Relaxed structures from a DFT study of interstitial B at the 90° Shockley partial in Si (Fd-3m)

They can include metastable forms and reference structures, such as a clean host or a free molecule. Learned potentials proposed many of the starting structures, and made any amorphous part.

The defect in the dipole's cell (BSi576, charge +1), relaxed in r2SCAN:
577
Lattice="18.8433 -18.9121 -0.0004 21.0148 18.9121 -0.0003 0 0 15.3992" pbc="T T T"
Si 16.453 -12.991 0.042
Si 23.084 -12.986 0.043
Si 18.67 -12.201 0.037
Si 25.257 -12.151 0.037
Si 11.931 -9.846 0.03
Si 7.475 -6.647 0.048
Si 9.707 -5.784 0.044
Si 30.679 3.442 0.018
Si 30.707 5.843 0.022
Si 32.948 6.666 0.042
Si 26.253 9.064 0.001
Si 28.49 9.868 0.028
Si 15.173 12.173 0.036
Si 21.759 12.21 0.032
Si 17.359 12.972 0.022
Si 23.972 13.001 0.043
Si 21.008 -16.148 0.095
Si 16.551 -15.35 0.084
Si 9.698 -3.368 0.065
Si 31.819 -3.021 0.065
Si 5.072 -2.744 0.102
Si 32.009 -0.731 0.13
Si 38.032 -0.396 0.132
Si 35.356 2.736 0.09
Si 8.646 2.9 0.127
Si 4.341 3.573 0.098
Si 17.284 15.317 0.053
Si 23.878 15.36 0.083
Si 19.449 16.154 0.076
Si 2.489 0.407 0.181
Si 35.802 0.395 0.158
Si 4.745 -0.388 0.254
Si 9.091 0.622 0.529
Si 11.36 0.63 1.422
Si 29.077 -0.478 1.691
Si 15.744 -0.396 1.691
B 32.925 -0.235 1.724
Si 24.68 0.404 1.713
Si 13.15 -3.472 1.822
Si 19.897 -3.546 1.83
Si 26.479 -3.54 1.834
Si 15.45 -2.741 1.819
Si 22.134 -2.737 1.824
Si 22.415 -0.388 1.76
Si 18.006 0.395 1.757
Si 18.282 2.744 1.817
Si 24.964 2.752 1.831
Si 11.774 2.912 1.783
Si 20.517 3.55 1.832
Si 27.26 3.491 1.843
Si 13.989 3.596 1.803
Si 14.051 5.935 1.843
Si 15.276 -9.865 1.925
Si 21.952 -9.836 1.918
Si 28.52 -9.794 1.868
Si 17.512 -9.071 1.915
Si 24.15 -9.023 1.911
Si 30.736 -6.779 1.869
Si 17.552 -6.703 1.875
Si 24.179 -6.674 1.875
Si 13.086 -5.853 1.877
Si 19.786 -5.907 1.869
Si 26.39 -5.891 1.859
Si 28.712 -2.821 1.854
Si 20.628 5.908 1.868
Si 27.33 5.872 1.887
Si 16.257 6.702 1.865
Si 22.859 6.703 1.879
Si 9.685 6.801 1.861
Si 16.282 9.045 1.905
Si 22.898 9.065 1.916
Si 11.903 9.814 1.866
Si 18.479 9.847 1.913
Si 25.128 9.853 1.929
Si 17.695 -16.143 2.012
Si 19.892 -15.346 2.011
Si 13.047 -13.085 1.971
Si 19.787 -12.99 1.967
Si 15.286 -12.248 1.959
Si 21.986 -12.192 1.961
Si 10.813 -9.022 1.954
Si 10.828 -6.617 1.957
Si 32.915 -5.972 1.973
Si 6.319 -5.88 1.978
Si 6.249 -3.509 2.015
Si 35.049 -2.834 1.991
Si 8.469 -2.646 2.026
Si 31.769 2.699 2.001
Si 5.438 2.771 2.033
Si 34.106 3.416 2.002
Si 7.567 3.663 2.039
Si 7.507 5.995 1.968
Si 29.585 6.645 1.954
Si 29.605 9.047 1.954
Si 18.45 12.2 1.954
Si 25.108 12.223 1.963
Si 20.646 12.999 1.963
Si 20.546 15.354 2.005
Si 22.74 16.153 2.016
Si 32.874 -3.63 2.053
Si 34.808 -0.484 2.104
Si 1.422 -0.399 2.1
Si 39.029 0.41 2.088
Si 5.81 0.425 2.203
Si 8.089 -0.308 2.388
Si 31.214 0.402 2.453
Si 12.376 -0.303 3.417
Si 27.888 0.341 3.58
Si 14.669 0.405 3.591
Si 16.552 -3.541 3.75
Si 25.407 -2.747 3.746
Si 12.027 -2.645 3.739
Si 19.082 -0.401 3.687
Si 25.646 -0.396 3.67
Si 21.337 0.408 3.694
Si 14.995 2.749 3.719
Si 17.217 3.538 3.745
Si 10.773 3.76 3.734
Si 18.631 -9.848 3.844
Si 25.222 -9.825 3.839
Si 14.165 -9.052 3.845
Si 20.846 -9.053 3.837
Si 27.419 -9.051 3.795
Si 14.197 -6.67 3.805
Si 20.877 -6.696 3.798
Si 27.419 -6.732 3.784
Si 29.639 -6.063 3.788
Si 16.451 -5.904 3.794
Si 23.091 -5.892 3.793
Si 29.647 -3.76 3.783
Si 23.189 -3.538 3.755
Si 18.813 -2.753 3.751
Si 28.334 2.678 3.795
Si 21.602 2.759 3.753
Si 23.86 3.552 3.761
Si 17.322 5.894 3.785
Si 23.965 5.914 3.8
Si 10.778 6.065 3.773
Si 12.996 6.741 3.772
Si 19.537 6.696 3.797
Si 26.216 6.686 3.815
Si 13 9.062 3.793
Si 19.573 9.054 3.834
Si 26.252 9.065 3.85
Si 15.198 9.831 3.834
Si 21.786 9.85 3.845
Si 21.006 -16.151 3.944
Si 16.535 -15.359 3.922
Si 16.444 -12.999 3.888
Si 23.081 -12.991 3.892
Si 18.661 -12.208 3.883
Si 25.253 -12.158 3.886
Si 11.927 -9.853 3.874
Si 7.476 -6.648 3.897
Si 9.707 -5.784 3.893
Si 9.699 -3.369 3.914
Si 35.334 2.735 3.939
Si 4.339 3.57 3.947
Si 30.693 5.836 3.907
Si 32.938 6.656 3.892
Si 28.49 9.867 3.88
Si 15.172 12.165 3.883
Si 21.759 12.21 3.883
Si 17.35 12.984 3.887
Si 23.972 13.001 3.893
Si 17.265 15.334 3.944
Si 23.877 15.36 3.934
Si 19.433 16.158 3.938
Si 31.753 -2.853 3.987
Si 5.072 -2.744 3.952
Si 37.949 -0.398 4.016
Si 2.489 0.405 4.032
Si 8.647 2.899 3.976
Si 30.657 3.432 3.95
Si 4.745 -0.389 4.103
Si 35.681 0.386 4.08
Si 9.095 0.621 4.378
Si 31.115 -0.638 4.553
Si 11.363 0.63 5.272
Si 28.904 -0.66 5.41
Si 15.745 -0.396 5.541
Si 22.373 -0.386 5.636
Si 18.007 0.393 5.607
Si 24.613 0.419 5.61
Si 11.775 2.912 5.633
Si 28.518 -9.797 5.718
Si 30.736 -6.793 5.72
Si 17.557 -6.693 5.725
Si 24.144 -6.711 5.724
Si 26.346 -5.952 5.706
Si 13.086 -5.854 5.725
Si 19.789 -5.903 5.72
Si 26.382 -3.623 5.68
Si 13.151 -3.473 5.671
Si 19.895 -3.544 5.683
Si 28.583 -2.95 5.674
Si 15.451 -2.742 5.669
Si 22.129 -2.737 5.68
Si 18.282 2.742 5.667
Si 24.941 2.762 5.695
Si 20.517 3.548 5.683
Si 27.231 3.513 5.715
Si 13.989 3.596 5.652
Si 14.051 5.934 5.692
Si 20.628 5.907 5.718
Si 27.319 5.887 5.747
Si 16.257 6.7 5.714
Si 22.859 6.702 5.73
Si 9.684 6.799 5.71
Si 11.902 9.804 5.719
Si 13.087 -13.012 5.822
Si 19.778 -12.998 5.814
Si 15.315 -12.209 5.808
Si 21.976 -12.204 5.809
Si 21.936 -9.852 5.767
Si 15.292 -9.839 5.774
Si 17.523 -9.056 5.764
Si 24.131 -9.05 5.76
Si 10.813 -9.025 5.803
Si 10.829 -6.619 5.805
Si 32.912 -5.98 5.806
Si 6.32 -5.88 5.827
Si 7.506 5.994 5.817
Si 29.575 6.655 5.821
Si 16.282 9.043 5.752
Si 22.898 9.064 5.765
Si 29.602 9.053 5.81
Si 18.479 9.846 5.764
Si 25.128 9.853 5.779
Si 18.449 12.198 5.806
Si 25.11 12.223 5.812
Si 20.644 13 5.812
Si 17.683 -16.147 5.856
Si 19.883 -15.352 5.857
Si 32.855 -3.646 5.876
Si 6.25 -3.509 5.863
Si 34.987 -2.767 5.864
Si 8.471 -2.646 5.875
Si 1.415 -0.4 5.945
Si 39.02 0.408 5.933
Si 31.942 2.691 5.87
Si 5.439 2.771 5.881
Si 34.173 3.529 5.854
Si 7.567 3.663 5.888
Si 20.545 15.356 5.856
Si 22.74 16.153 5.865
Si 34.595 -0.425 6.011
Si 5.813 0.425 6.05
Si 8.092 -0.309 6.236
Si 32.324 0.362 6.228
Si 12.379 -0.303 7.267
Si 27.976 0.325 7.366
Si 14.673 0.405 7.443
Si 19.068 -0.4 7.55
Si 25.703 -0.399 7.496
Si 27.418 -9.054 7.647
Si 27.418 -6.735 7.633
Si 29.639 -6.061 7.634
Si 16.452 -5.902 7.646
Si 23.09 -5.892 7.645
Si 29.639 -3.758 7.606
Si 16.55 -3.54 7.602
Si 23.186 -3.535 7.612
Si 18.81 -2.752 7.605
Si 25.403 -2.746 7.597
Si 12.03 -2.645 7.588
Si 21.315 0.411 7.566
Si 14.995 2.749 7.57
Si 28.375 2.668 7.611
Si 21.594 2.761 7.611
Si 17.218 3.535 7.595
Si 23.849 3.559 7.623
Si 10.772 3.759 7.584
Si 17.323 5.89 7.633
Si 10.777 6.064 7.623
Si 12.997 6.738 7.623
Si 19.537 6.694 7.647
Si 13.001 9.057 7.644
Si 16.452 -12.989 7.739
Si 23.079 -12.992 7.741
Si 18.668 -12.203 7.734
Si 25.252 -12.16 7.736
Si 11.928 -9.845 7.728
Si 18.634 -9.843 7.695
Si 25.221 -9.827 7.689
Si 20.849 -9.051 7.688
Si 14.168 -9.047 7.695
Si 14.198 -6.666 7.656
Si 20.877 -6.693 7.651
Si 7.476 -6.643 7.748
Si 9.709 -5.784 7.742
Si 30.708 5.812 7.744
Si 23.96 5.92 7.656
Si 26.211 6.694 7.673
Si 32.944 6.668 7.743
Si 19.574 9.051 7.683
Si 26.25 9.071 7.704
Si 15.198 9.832 7.679
Si 21.787 9.849 7.694
Si 28.489 9.874 7.733
Si 15.171 12.166 7.721
Si 21.76 12.209 7.73
Si 17.345 12.996 7.73
Si 23.973 13.001 7.741
Si 21.005 -16.151 7.789
Si 16.552 -15.349 7.776
Si 9.701 -3.368 7.763
Si 31.766 -2.881 7.807
Si 5.074 -2.744 7.8
Si 35.354 2.758 7.787
Si 8.646 2.899 7.826
Si 30.709 3.396 7.763
Si 4.338 3.569 7.794
Si 17.251 15.349 7.776
Si 23.88 15.36 7.781
Si 19.426 16.159 7.783
Si 4.748 -0.389 7.948
Si 37.944 -0.397 7.857
Si 2.492 0.406 7.872
Si 35.68 0.399 7.904
Si 31.318 -0.6 8.194
Si 9.096 0.622 8.226
Si 11.363 0.63 9.12
Si 29.065 -0.61 9.171
Si 15.743 -0.395 9.398
Si 24.657 0.41 9.442
Si 26.429 -3.585 9.522
Si 13.151 -3.471 9.523
Si 19.895 -3.542 9.536
Si 28.645 -2.896 9.505
Si 15.451 -2.741 9.522
Si 22.128 -2.735 9.533
Si 22.401 -0.386 9.481
Si 18.005 0.395 9.47
Si 18.278 2.744 9.522
Si 24.961 2.756 9.535
Si 11.774 2.912 9.483
Si 20.512 3.549 9.538
Si 27.26 3.497 9.542
Si 13.989 3.597 9.504
Si 14.05 5.935 9.545
Si 15.294 -9.835 9.625
Si 21.945 -9.843 9.618
Si 28.518 -9.799 9.568
Si 17.525 -9.053 9.615
Si 24.141 -9.037 9.61
Si 30.738 -6.794 9.565
Si 17.558 -6.691 9.576
Si 24.162 -6.693 9.573
Si 32.918 -5.99 9.65
Si 13.087 -5.851 9.577
Si 19.79 -5.901 9.572
Si 26.368 -5.924 9.553
Si 20.626 5.907 9.57
Si 27.33 5.877 9.587
Si 16.258 6.697 9.561
Si 22.856 6.705 9.584
Si 9.684 6.797 9.561
Si 16.284 9.038 9.595
Si 22.897 9.066 9.617
Si 11.902 9.804 9.568
Si 18.48 9.846 9.609
Si 25.126 9.856 9.631
Si 18.45 12.199 9.644
Si 17.699 -16.14 9.706
Si 19.895 -15.346 9.708
Si 13.091 -13.011 9.671
Si 19.786 -12.991 9.664
Si 15.319 -12.206 9.659
Si 21.984 -12.197 9.66
Si 10.814 -9.019 9.654
Si 10.829 -6.615 9.656
Si 6.319 -5.877 9.677
Si 32.865 -3.658 9.705
Si 6.251 -3.507 9.712
Si 34.994 -2.765 9.707
Si 8.472 -2.646 9.724
Si 31.956 2.67 9.709
Si 5.436 2.771 9.731
Si 34.18 3.529 9.7
Si 7.565 3.662 9.738
Si 7.505 5.993 9.667
Si 29.587 6.648 9.654
Si 29.607 9.05 9.655
Si 25.109 12.225 9.662
Si 20.646 12.999 9.658
Si 20.547 15.354 9.696
Si 22.742 16.152 9.71
Si 1.428 -0.399 9.786
Si 39.038 0.413 9.762
Si 34.629 -0.417 9.856
Si 5.816 0.426 9.897
Si 32.347 0.327 10.023
Si 8.093 -0.308 10.085
Si 12.372 -0.303 11.118
Si 28.063 0.326 11.175
Si 25.766 -0.391 11.328
Si 14.665 0.406 11.294
Si 29.656 -3.749 11.445
Si 25.426 -2.734 11.438
Si 12.027 -2.645 11.439
Si 19.09 -0.4 11.402
Si 21.35 0.407 11.418
Si 14.993 2.749 11.421
Si 17.214 3.54 11.448
Si 10.771 3.759 11.434
Si 18.64 -9.838 11.545
Si 25.224 -9.822 11.539
Si 14.171 -9.043 11.546
Si 20.855 -9.046 11.538
Si 27.421 -9.048 11.496
Si 14.2 -6.663 11.507
Si 20.886 -6.687 11.501
Si 27.425 -6.728 11.48
Si 29.644 -6.054 11.479
Si 16.455 -5.9 11.497
Si 23.101 -5.883 11.494
Si 16.554 -3.537 11.454
Si 23.204 -3.527 11.458
Si 18.816 -2.75 11.459
Si 28.393 2.673 11.454
Si 21.604 2.76 11.458
Si 23.862 3.551 11.464
Si 17.32 5.897 11.486
Si 23.965 5.914 11.502
Si 10.776 6.064 11.475
Si 12.995 6.742 11.475
Si 19.535 6.696 11.497
Si 26.216 6.688 11.514
Si 12.998 9.063 11.497
Si 19.573 9.052 11.53
Si 26.252 9.067 11.55
Si 15.202 9.818 11.524
Si 21.786 9.851 11.545
Si 21.008 -16.148 11.642
Si 16.565 -15.342 11.625
Si 16.46 -12.982 11.588
Si 23.082 -12.989 11.592
Si 18.675 -12.197 11.584
Si 25.254 -12.156 11.587
Si 11.932 -9.84 11.577
Si 7.475 -6.644 11.596
Si 9.707 -5.783 11.594
Si 9.699 -3.368 11.614
Si 31.793 -2.903 11.641
Si 5.075 -2.744 11.649
Si 35.37 2.764 11.631
Si 30.721 3.411 11.589
Si 4.34 3.571 11.646
Si 30.716 5.823 11.585
Si 32.952 6.674 11.591
Si 28.489 9.873 11.576
Si 15.183 12.147 11.557
Si 21.76 12.209 11.578
Si 17.354 12.987 11.574
Si 23.973 13.001 11.591
Si 17.265 15.338 11.61
Si 23.881 15.36 11.629
Si 19.439 16.154 11.627
Si 37.998 -0.398 11.693
Si 2.501 0.409 11.715
Si 35.759 0.412 11.713
Si 8.644 2.9 11.676
Si 4.752 -0.388 11.796
Si 31.34 -0.623 11.973
Si 9.091 0.622 12.079
Si 29.124 -0.597 13.019
Si 11.358 0.63 12.972
Si 15.742 -0.396 13.243
Si 28.658 -2.875 13.338
Si 22.449 -0.385 13.335
Si 18.003 0.395 13.311
Si 24.731 0.404 13.299
Si 11.773 2.911 13.333
Si 28.518 -9.794 13.419
Si 30.733 -6.776 13.421
Si 17.564 -6.687 13.427
Si 24.169 -6.687 13.423
Si 13.086 -5.853 13.427
Si 19.798 -5.896 13.422
Si 26.377 -5.915 13.402
Si 26.442 -3.575 13.367
Si 13.149 -3.472 13.373
Si 19.909 -3.538 13.386
Si 15.449 -2.741 13.371
Si 22.15 -2.731 13.384
Si 18.281 2.744 13.368
Si 24.969 2.756 13.382
Si 27.258 3.5 13.378
Si 13.987 3.597 13.353
Si 20.517 3.551 13.384
Si 14.05 5.935 13.394
Si 20.627 5.909 13.418
Si 27.33 5.878 13.433
Si 16.255 6.704 13.416
Si 22.859 6.703 13.43
Si 9.684 6.801 13.412
Si 11.899 9.817 13.423
Si 13.103 -12.996 13.521
Si 19.787 -12.989 13.517
Si 15.329 -12.198 13.509
Si 21.985 -12.194 13.511
Si 15.299 -9.83 13.475
Si 21.948 -9.839 13.469
Si 10.814 -9.022 13.504
Si 17.531 -9.049 13.466
Si 24.145 -9.031 13.46
Si 10.829 -6.617 13.507
Si 32.933 -6.028 13.489
Si 6.319 -5.879 13.527
Si 32.902 -3.708 13.516
Si 35.02 -2.788 13.545
Si 31.971 2.741 13.541
Si 34.207 3.548 13.55
Si 7.506 5.996 13.518
Si 29.583 6.657 13.491
Si 16.281 9.048 13.454
Si 22.897 9.065 13.466
Si 29.604 9.055 13.499
Si 18.481 9.841 13.458
Si 25.128 9.853 13.479
Si 18.454 12.191 13.491
Si 25.109 12.223 13.513
Si 20.649 12.997 13.508
Si 20.554 15.351 13.545
Si 17.697 -16.139 13.56
Si 19.894 -15.344 13.561
Si 6.248 -3.508 13.564
Si 8.469 -2.645 13.575
Si 1.447 -0.397 13.633
Si 32.517 0.429 13.623
Si 39.069 0.419 13.605
Si 5.438 2.772 13.582
Si 7.566 3.664 13.589
Si 22.747 16.152 13.559
Si 34.745 -0.427 13.658
Si 5.809 0.425 13.751
Si 8.088 -0.308 13.937
Si 12.374 -0.303 14.967
Si 28.19 0.331 15.072
Si 14.667 0.406 15.142
Si 19.082 -0.4 15.238
Si 25.844 -0.396 15.201
Si 21.338 0.409 15.245
Si 27.425 -9.038 15.347
Si 27.429 -6.714 15.334
Si 29.645 -6.018 15.34
Si 16.452 -5.902 15.345
Si 23.107 -5.879 15.345
Si 29.626 -3.698 15.308
Si 16.552 -3.539 15.301
Si 23.222 -3.523 15.311
Si 18.813 -2.751 15.302
Si 25.454 -2.73 15.296
Si 12.026 -2.645 15.289
Si 14.994 2.749 15.269
Si 28.383 2.691 15.295
Si 21.604 2.76 15.304
Si 17.216 3.539 15.295
Si 23.864 3.551 15.311
Si 10.771 3.76 15.284
Si 17.321 5.895 15.335
Si 10.778 6.065 15.324
Si 12.996 6.742 15.323
Si 19.536 6.697 15.347
Si 13.001 9.063 15.344
Si 18.638 -9.841 15.396
Si 25.228 -9.816 15.39
Si 14.168 -9.048 15.396
Si 20.854 -9.045 15.389
Si 14.198 -6.667 15.357
Si 20.89 -6.686 15.351
Si 23.966 5.914 15.35
Si 26.218 6.684 15.364
Si 19.573 9.054 15.383
Si 15.198 9.837 15.387
Si 21.786 9.85 15.395
